Relaxed structures: In0.8125Ga0.1875As0.875Sb0.125/Al0.875Ga0.125As0.0625Sb0.9375 on InAs(001)

Each layer is strained to the substrate's lattice, and an alloy is one quasirandom cell.

A superlattice of the two layers (Al21As23Ga8In19Sb25), relaxed in r2SCAN:
96
Lattice="8.6069 0 0 0 8.6069 0 0 0 36.5952" pbc="T T T"
In 4.293 4.317 0.707
In 0.007 4.347 0.758
In 4.308 8.594 0.779
In 8.596 8.562 0.829
As 2.175 4.382 2.263
As 6.428 4.372 2.283
As 2.172 8.524 2.325
As 6.427 8.531 2.348
In 2.155 2.177 3.745
Ga 2.241 6.425 3.658
Ga 6.355 6.436 3.684
In 6.448 2.161 3.816
Sb 0.012 6.427 5.094
As 4.28 6.42 5.092
As 0.037 2.181 5.299
As 4.263 2.171 5.304
In 4.193 8.541 6.697
In 0.127 0.025 6.782
In 4.273 4.353 6.792
In 0.024 4.283 6.877
Sb 6.441 0.011 8.317
As 6.433 4.291 8.326
As 2.168 4.392 8.419
As 2.18 8.507 8.422
Ga 2.155 6.439 9.841
In 2.163 2.154 9.879
In 6.458 6.367 9.91
In 6.443 2.239 9.963
As 0.117 6.429 11.292
As 4.191 6.43 11.289
As 4.281 2.175 11.447
As 0.02 2.173 11.455
In 0.034 4.367 12.943
In 4.267 4.353 12.918
In 0.022 8.542 12.885
In 4.279 8.559 12.856
As 6.436 4.409 14.445
As 2.17 8.517 14.43
As 6.435 8.499 14.382
As 2.168 4.398 14.49
Ga 2.237 6.473 15.836
Ga 6.364 6.485 15.832
In 2.161 2.139 15.879
In 6.447 2.12 15.861
Sb 0.005 6.48 17.286
As 4.291 6.486 17.271
As 0.007 2.118 17.407
As 4.299 2.13 17.417
Al 4.301 4.33 18.61
Al 0.001 4.214 18.704
Al 4.219 8.593 18.71
Al 0.098 0.079 18.807
As 2.184 0.008 20.193
Sb 6.435 0.008 20.219
Sb 2.178 4.309 20.2
Sb 6.43 4.3 20.206
Al 2.183 2.053 21.649
Al 2.16 6.566 21.646
Ga 6.422 2.155 21.751
Al 6.454 6.457 21.752
Sb 0.016 2.14 23.223
Sb 0.03 6.475 23.249
Sb 4.285 2.141 23.286
Sb 4.282 6.468 23.266
Al 8.605 0.009 24.813
Al 0.016 4.301 24.787
Ga 4.29 4.309 24.81
Al 4.306 8.602 24.841
Sb 2.146 0 26.376
Sb 2.153 4.307 26.365
Sb 6.454 4.308 26.365
Sb 6.461 8.605 26.379
Al 6.452 2.142 27.939
Al 2.154 2.157 27.916
Al 2.152 6.454 27.929
Al 6.453 6.468 27.951
Sb 0.016 2.136 29.483
Sb 4.286 2.134 29.49
Sb 0.013 6.473 29.503
Sb 4.288 6.475 29.511
Al 0.004 4.295 31.017
Al 4.297 4.293 31.026
Al 0.104 0.01 31.091
Al 4.198 0.013 31.103
As 2.144 0.012 32.548
Sb 6.461 0.017 32.547
Sb 2.145 4.294 32.576
Sb 6.459 4.284 32.572
Al 2.136 2.037 34.035
Al 2.148 6.572 33.997
Ga 6.472 2.135 34.128
Al 6.456 6.467 34.085
Sb 4.289 2.121 35.595
Sb 0.018 6.487 35.575
Sb 4.281 6.488 35.564
Sb 0.015 2.121 35.659
